Relaxed point defects in Be2LaPt3 (P6/mmm)

Each is one defect in a periodic cell, named by the atoms that it adds and removes. Nearby atoms may have rearranged, and its site needn't be the most stable one. Unless it was free, the lattice is the bulk crystal's, which may come from another functional.

One Pt vacancy (Be18La9Pt26), relaxed in PBEsol:
53
Lattice="0 9.4872 0 8.2162 -4.7436 0 0 0 -10.6054" pbc="T T T"
Be 2.739 -1.544 -10.575
La 0.005 0 -10.604
La 5.472 0 -10.604
Be 2.739 1.544 -10.575
Pt 6.847 -2.372 -8.838
Pt 4.086 -2.341 -8.838
Pt 8.182 0 -8.838
Pt 1.391 2.341 -8.838
Pt 4.086 2.341 -8.838
Pt 6.847 2.372 -8.838
Pt 5.512 4.744 -8.838
Pt 1.391 7.147 -8.838
Be 5.491 -3.151 -7.069
Be 8.203 -1.593 -7.069
Be 2.739 -1.544 -7.101
La 0.005 0 -7.072
La 5.472 0 -7.072
Be 2.739 1.544 -7.101
Be 8.203 1.593 -7.069
Be 5.491 3.151 -7.069
La 2.739 4.744 -7.067
Pt 6.847 -2.372 -5.289
Pt 2.739 0 -5.318
Pt 1.371 2.372 -5.326
Pt 4.107 2.372 -5.326
Pt 6.847 2.372 -5.289
Pt 0.001 4.744 -5.318
Pt 5.476 4.744 -5.318
Pt 1.371 7.115 -5.326
Pt 4.107 7.115 -5.326
La 5.486 0 -3.535
Be 2.739 1.592 -3.535
Be 0.026 3.166 -3.535
Be 5.451 3.166 -3.535
La 2.739 4.744 -3.535
La 8.208 4.744 -3.535
Be 0.026 6.322 -3.535
Be 5.451 6.322 -3.535
Be 2.739 7.896 -3.535
Pt 6.847 -2.372 -1.782
Pt 2.739 0 -1.752
Pt 6.847 2.372 -1.782
Pt 0.001 4.744 -1.752
Pt 5.476 4.744 -1.752
Pt 1.371 2.372 -1.744
Pt 4.107 2.372 -1.744
Pt 1.371 7.115 -1.744
Pt 4.107 7.115 -1.744
Be 5.491 -3.151 -0.001
Be 8.203 -1.593 -0.001
Be 8.203 1.593 -0.001
Be 5.491 3.151 -0.001
La 2.739 4.744 -0.004
